Relaxed structures from a DFT study of Ru(acac)(CO) adsorbed on Ru(0001)

They can include metastable forms and reference structures, such as a clean host or a free molecule. Learned potentials proposed many of the starting structures, and made any amorphous part.

A slab (C6H7O3Ru101), relaxed in rev-vdW-DF2 with the first 50 atoms held:
117
Lattice="13.5531 0 0 -6.7765 11.7373 0 0 0 27.5" pbc="T T F"
Ru 0 1.565 6
Ru 2.711 1.565 6
Ru 5.421 1.565 6
Ru 8.132 1.565 6
Ru 10.842 1.565 6
Ru -1.355 3.912 6
Ru 1.355 3.912 6
Ru 4.066 3.912 6
Ru 6.777 3.912 6
Ru 9.487 3.912 6
Ru -2.711 6.26 6
Ru 0 6.26 6
Ru 2.711 6.26 6
Ru 5.421 6.26 6
Ru 8.132 6.26 6
Ru -4.066 8.607 6
Ru -1.355 8.607 6
Ru 1.355 8.607 6
Ru 4.066 8.607 6
Ru 6.776 8.607 6
Ru -5.421 10.955 6
Ru -2.711 10.955 6
Ru 0 10.955 6
Ru 2.711 10.955 6
Ru 5.421 10.955 6
Ru 1.355 0.782 8.138
Ru 4.066 0.782 8.138
Ru 6.777 0.782 8.138
Ru 9.487 0.782 8.138
Ru 12.198 0.782 8.138
Ru 0 3.13 8.138
Ru 2.711 3.13 8.138
Ru 5.421 3.13 8.138
Ru 8.132 3.13 8.138
Ru 10.843 3.13 8.138
Ru -1.355 5.477 8.138
Ru 1.355 5.477 8.138
Ru 4.066 5.477 8.138
Ru 6.777 5.477 8.138
Ru 9.487 5.477 8.138
Ru -2.711 7.825 8.138
Ru 0 7.825 8.138
Ru 2.711 7.825 8.138
Ru 5.421 7.825 8.138
Ru 8.132 7.825 8.138
Ru -4.066 10.172 8.138
Ru -1.355 10.172 8.138
Ru 1.355 10.172 8.138
Ru 4.066 10.172 8.138
Ru 6.777 10.172 8.138
Ru -0.002 6.245 10.238
Ru -0.001 1.565 10.289
Ru 2.711 1.561 10.273
Ru 5.422 1.565 10.276
Ru 8.13 1.565 10.275
Ru 10.841 1.562 10.274
Ru -1.358 3.911 10.287
Ru 1.357 3.911 10.285
Ru 4.066 3.909 10.271
Ru 6.776 3.914 10.276
Ru 9.485 3.909 10.271
Ru -2.713 6.267 10.262
Ru 2.71 6.265 10.263
Ru 5.424 6.259 10.273
Ru 8.127 6.26 10.273
Ru -4.071 8.613 10.28
Ru -1.349 8.605 10.28
Ru 1.346 8.604 10.282
Ru 4.068 8.612 10.281
Ru 6.776 8.608 10.275
Ru -5.422 10.957 10.277
Ru -2.708 10.956 10.282
Ru -0.001 10.954 10.268
Ru 2.706 10.954 10.283
Ru 5.42 10.957 10.277
Ru 1.372 0.772 12.337
Ru 4.07 0.778 12.346
Ru 6.777 0.784 12.341
Ru 9.482 0.778 12.345
Ru 12.181 0.773 12.337
Ru 2.743 3.127 12.335
Ru 5.423 3.129 12.341
Ru 8.131 3.128 12.34
Ru 10.813 3.127 12.335
Ru 4.073 5.48 12.337
Ru 6.777 5.477 12.344
Ru 9.482 5.481 12.336
Ru -2.752 7.846 12.339
Ru 2.748 7.845 12.34
Ru 5.423 7.821 12.339
Ru 8.132 7.822 12.341
Ru -4.065 10.177 12.342
Ru -1.369 10.187 12.338
Ru 1.369 10.188 12.339
Ru 4.066 10.178 12.342
Ru 6.776 10.171 12.339
Ru -0.001 3.123 12.403
Ru -1.46 5.446 12.37
Ru 1.465 5.439 12.371
Ru -0.002 7.845 12.434
Ru 0.005 5.889 14.268
O 0.01 3.745 14.535
C 0.025 7.904 14.464
H 12.707 1.241 14.972
H 0.926 1.26 14.953
O 0.044 8.688 15.35
C 0.042 1.583 15.537
C 0.029 3.069 15.65
O 0.006 5.989 16.309
H 0.059 1.094 16.518
C 0.039 3.672 16.909
C 0.026 5.048 17.182
H 0.057 3 17.765
C 0.036 5.53 18.606
H -0.848 6.16 18.78
H 0.918 6.167 18.764
H 0.046 4.704 19.327

A slab (C6H7O3Ru101), relaxed in rev-vdW-DF2 with the first 50 atoms held:
117
Lattice="13.5531 0 0 -6.7765 11.7373 0 0 0 27.5" pbc="T T F"
Ru 0 1.565 6
Ru 2.711 1.565 6
Ru 5.421 1.565 6
Ru 8.132 1.565 6
Ru 10.842 1.565 6
Ru -1.355 3.912 6
Ru 1.355 3.912 6
Ru 4.066 3.912 6
Ru 6.777 3.912 6
Ru 9.487 3.912 6
Ru -2.711 6.26 6
Ru 0 6.26 6
Ru 2.711 6.26 6
Ru 5.421 6.26 6
Ru 8.132 6.26 6
Ru -4.066 8.607 6
Ru -1.355 8.607 6
Ru 1.355 8.607 6
Ru 4.066 8.607 6
Ru 6.776 8.607 6
Ru -5.421 10.955 6
Ru -2.711 10.955 6
Ru 0 10.955 6
Ru 2.711 10.955 6
Ru 5.421 10.955 6
Ru 1.355 0.782 8.138
Ru 4.066 0.782 8.138
Ru 6.777 0.782 8.138
Ru 9.487 0.782 8.138
Ru 12.198 0.782 8.138
Ru 0 3.13 8.138
Ru 2.711 3.13 8.138
Ru 5.421 3.13 8.138
Ru 8.132 3.13 8.138
Ru 10.843 3.13 8.138
Ru -1.355 5.477 8.138
Ru 1.355 5.477 8.138
Ru 4.066 5.477 8.138
Ru 6.777 5.477 8.138
Ru 9.487 5.477 8.138
Ru -2.711 7.825 8.138
Ru 0 7.825 8.138
Ru 2.711 7.825 8.138
Ru 5.421 7.825 8.138
Ru 8.132 7.825 8.138
Ru -4.066 10.172 8.138
Ru -1.355 10.172 8.138
Ru 1.355 10.172 8.138
Ru 4.066 10.172 8.138
Ru 6.777 10.172 8.138
Ru 5.398 6.276 10.23
Ru 8.137 6.25 10.241
Ru -0.001 1.566 10.275
Ru 2.713 1.57 10.273
Ru 5.42 1.564 10.284
Ru 8.131 1.56 10.28
Ru 10.844 1.561 10.27
Ru -1.354 3.91 10.274
Ru 1.356 3.914 10.281
Ru 4.068 3.904 10.277
Ru 6.773 3.893 10.281
Ru 9.492 3.911 10.288
Ru -2.719 6.267 10.269
Ru 0 6.262 10.27
Ru 2.705 6.261 10.273
Ru -4.078 8.601 10.288
Ru -1.35 8.612 10.28
Ru 1.352 8.609 10.274
Ru 4.061 8.619 10.276
Ru 6.79 8.609 10.282
Ru -5.423 10.953 10.27
Ru -2.716 10.957 10.285
Ru -0.001 10.955 10.283
Ru 2.712 10.958 10.276
Ru 5.426 10.956 10.283
Ru 6.778 0.74 12.337
Ru 1.36 0.788 12.342
Ru 4.043 0.766 12.339
Ru 9.512 0.773 12.333
Ru 12.205 0.777 12.346
Ru 0.011 3.128 12.341
Ru 2.694 3.128 12.338
Ru 10.879 3.124 12.341
Ru -1.363 5.479 12.339
Ru 1.355 5.482 12.34
Ru 4.061 5.51 12.318
Ru 6.696 5.487 12.276
Ru -2.679 7.846 12.343
Ru 0.003 7.819 12.339
Ru 2.716 7.82 12.339
Ru 5.378 7.853 12.33
Ru -4.053 10.192 12.342
Ru -1.36 10.172 12.34
Ru 1.361 10.171 12.339
Ru 4.064 10.177 12.34
Ru 6.769 10.188 12.344
Ru 8.158 3.123 12.415
Ru 5.415 3.163 12.435
Ru 9.613 5.433 12.397
Ru 8.135 7.839 12.466
Ru 7.956 5.829 14.241
O 8.098 3.674 14.515
C 8.089 7.798 14.527
C 7.059 2.853 14.635
C 5.691 3.339 14.685
H 6.659 0.734 14.969
H 4.965 2.564 14.962
H 8.392 1.205 15.077
C 7.363 1.524 15.284
C 5.403 4.615 15.321
H 3.291 4.14 15.474
O 6.257 5.527 15.52
O 8.151 8.528 15.459
H 3.714 5.866 15.743
C 4.032 4.827 15.903
H 7.241 1.648 16.377
H 4.087 4.66 16.992

A slab (C6H7O3Ru101), relaxed in rev-vdW-DF2 with the first 50 atoms held:
117
Lattice="13.5531 0 0 -6.7765 11.7373 0 0 0 27.5" pbc="T T F"
Ru 0 1.565 6
Ru 2.711 1.565 6
Ru 5.421 1.565 6
Ru 8.132 1.565 6
Ru 10.842 1.565 6
Ru -1.355 3.912 6
Ru 1.355 3.912 6
Ru 4.066 3.912 6
Ru 6.777 3.912 6
Ru 9.487 3.912 6
Ru -2.711 6.26 6
Ru 0 6.26 6
Ru 2.711 6.26 6
Ru 5.421 6.26 6
Ru 8.132 6.26 6
Ru -4.066 8.607 6
Ru -1.355 8.607 6
Ru 1.355 8.607 6
Ru 4.066 8.607 6
Ru 6.776 8.607 6
Ru -5.421 10.955 6
Ru -2.711 10.955 6
Ru 0 10.955 6
Ru 2.711 10.955 6
Ru 5.421 10.955 6
Ru 1.355 0.782 8.138
Ru 4.066 0.782 8.138
Ru 6.777 0.782 8.138
Ru 9.487 0.782 8.138
Ru 12.198 0.782 8.138
Ru 0 3.13 8.138
Ru 2.711 3.13 8.138
Ru 5.421 3.13 8.138
Ru 8.132 3.13 8.138
Ru 10.843 3.13 8.138
Ru -1.355 5.477 8.138
Ru 1.355 5.477 8.138
Ru 4.066 5.477 8.138
Ru 6.777 5.477 8.138
Ru 9.487 5.477 8.138
Ru -2.711 7.825 8.138
Ru 0 7.825 8.138
Ru 2.711 7.825 8.138
Ru 5.421 7.825 8.138
Ru 8.132 7.825 8.138
Ru -4.066 10.172 8.138
Ru -1.355 10.172 8.138
Ru 1.355 10.172 8.138
Ru 4.066 10.172 8.138
Ru 6.777 10.172 8.138
Ru -0.007 1.567 10.275
Ru 2.708 1.565 10.274
Ru 5.419 1.565 10.274
Ru 8.134 1.556 10.281
Ru 10.842 1.579 10.285
Ru -1.351 3.913 10.261
Ru 1.351 3.908 10.278
Ru 4.057 3.914 10.272
Ru 6.766 3.917 10.283
Ru 9.485 3.91 10.254
Ru -2.704 6.263 10.264
Ru 0.004 6.261 10.277
Ru 2.709 6.259 10.277
Ru 5.417 6.26 10.293
Ru 8.129 6.263 10.28
Ru -4.07 8.609 10.27
Ru -1.357 8.608 10.274
Ru 1.352 8.61 10.279
Ru 4.069 8.61 10.281
Ru 6.774 8.607 10.271
Ru 2.708 10.946 10.28
Ru -5.421 10.955 10.274
Ru -2.713 10.953 10.276
Ru -0.003 10.953 10.271
Ru 5.417 10.96 10.274
Ru 1.356 0.779 12.337
Ru 4.061 0.782 12.338
Ru 6.75 0.766 12.336
Ru 12.237 0.768 12.336
Ru -0.013 3.131 12.34
Ru 2.694 3.127 12.345
Ru 5.391 3.111 12.334
Ru -1.326 5.495 12.339
Ru 1.355 5.474 12.34
Ru 4.042 5.469 12.337
Ru 9.499 5.558 12.346
Ru -2.713 7.816 12.334
Ru -0.004 7.827 12.34
Ru 2.707 7.823 12.338
Ru 5.418 7.845 12.338
Ru 8.146 7.855 12.332
Ru 4.075 10.15 12.336
Ru -4.069 10.173 12.341
Ru -1.361 10.168 12.344
Ru 1.337 10.161 12.336
Ru 6.776 10.174 12.342
Ru 9.499 0.729 12.381
Ru 7.994 3.081 12.37
Ru 6.774 5.493 12.407
Ru 10.876 3.15 12.456
C 9.947 2.331 14.068
Ru 9.118 4.082 14.304
O 9.84 1.215 14.581
O 7.359 5.282 14.578
H 5.767 7.416 14.971
H 4.835 5.917 15.106
C 5.61 6.522 15.608
C 6.881 5.748 15.697
O 9.39 4.223 16.311
H 5.249 6.844 16.592
C 7.504 5.56 16.935
C 8.687 4.848 17.188
H 7.012 6.013 17.794
C 9.228 4.766 18.588
H 10.242 5.191 18.608
H 9.317 3.71 18.882
H 8.597 5.296 19.311

A slab (C6H7O3Ru101), relaxed in rev-vdW-DF2 with the first 50 atoms held:
117
Lattice="13.5531 0 0 -6.7765 11.7373 0 0 0 27.5" pbc="T T F"
Ru 0 1.565 6
Ru 2.711 1.565 6
Ru 5.421 1.565 6
Ru 8.132 1.565 6
Ru 10.842 1.565 6
Ru -1.355 3.912 6
Ru 1.355 3.912 6
Ru 4.066 3.912 6
Ru 6.777 3.912 6
Ru 9.487 3.912 6
Ru -2.711 6.26 6
Ru 0 6.26 6
Ru 2.711 6.26 6
Ru 5.421 6.26 6
Ru 8.132 6.26 6
Ru -4.066 8.607 6
Ru -1.355 8.607 6
Ru 1.355 8.607 6
Ru 4.066 8.607 6
Ru 6.776 8.607 6
Ru -5.421 10.955 6
Ru -2.711 10.955 6
Ru 0 10.955 6
Ru 2.711 10.955 6
Ru 5.421 10.955 6
Ru 1.355 0.782 8.138
Ru 4.066 0.782 8.138
Ru 6.777 0.782 8.138
Ru 9.487 0.782 8.138
Ru 12.198 0.782 8.138
Ru 0 3.13 8.138
Ru 2.711 3.13 8.138
Ru 5.421 3.13 8.138
Ru 8.132 3.13 8.138
Ru 10.843 3.13 8.138
Ru -1.355 5.477 8.138
Ru 1.355 5.477 8.138
Ru 4.066 5.477 8.138
Ru 6.777 5.477 8.138
Ru 9.487 5.477 8.138
Ru -2.711 7.825 8.138
Ru 0 7.825 8.138
Ru 2.711 7.825 8.138
Ru 5.421 7.825 8.138
Ru 8.132 7.825 8.138
Ru -4.066 10.172 8.138
Ru -1.355 10.172 8.138
Ru 1.355 10.172 8.138
Ru 4.066 10.172 8.138
Ru 6.777 10.172 8.138
Ru 8.127 1.541 10.24
Ru -0.007 1.57 10.276
Ru 2.715 1.568 10.27
Ru 5.417 1.573 10.276
Ru 10.848 1.561 10.255
Ru -1.365 3.908 10.287
Ru 1.352 3.913 10.278
Ru 4.069 3.914 10.285
Ru 6.757 3.921 10.277
Ru 9.498 3.916 10.25
Ru -2.705 6.257 10.281
Ru 0.005 6.266 10.281
Ru 2.708 6.257 10.286
Ru 5.412 6.266 10.284
Ru 8.126 6.267 10.281
Ru -4.066 8.609 10.275
Ru -1.355 8.61 10.269
Ru 1.351 8.608 10.279
Ru 4.067 8.611 10.276
Ru 6.772 8.615 10.27
Ru 2.715 10.95 10.275
Ru -5.424 10.955 10.273
Ru -2.71 10.962 10.279
Ru 0.001 10.955 10.275
Ru 5.424 10.96 10.279
Ru 1.362 0.784 12.338
Ru 4.05 0.774 12.338
Ru 6.801 0.766 12.319
Ru 9.491 0.757 12.332
Ru 12.192 0.8 12.341
Ru 0.033 3.107 12.341
Ru 2.686 3.123 12.337
Ru 8.117 3.087 12.269
Ru 1.368 5.478 12.335
Ru 4.021 5.496 12.342
Ru -2.718 7.85 12.335
Ru 0 7.849 12.336
Ru 2.713 7.835 12.337
Ru 5.423 7.856 12.333
Ru 8.14 7.859 12.335
Ru -4.062 10.184 12.338
Ru -1.352 10.176 12.341
Ru 1.353 10.177 12.341
Ru 4.067 10.175 12.34
Ru 6.774 10.188 12.343
Ru 5.443 3.107 12.443
Ru -1.316 5.493 12.389
Ru 6.793 5.5 12.399
Ru 9.465 5.598 12.391
Ru 10.827 3.094 12.454
C 10.881 4.456 14.036
Ru 9.014 4.01 14.318
O 7.124 5.125 14.545
O -1.74 5.083 14.567
C 5.71 3.157 14.716
C 5.922 4.584 14.666
H 3.848 5.228 14.904
H 4.688 2.869 14.989
H 5.075 6.543 15.027
C 4.865 5.489 15.249
C 6.717 2.283 15.288
H 5.32 0.63 15.437
O 7.933 2.601 15.457
H 7.046 0.201 15.696
C 6.274 0.965 15.863
H 4.874 5.351 16.347
H 6.154 1.087 16.953
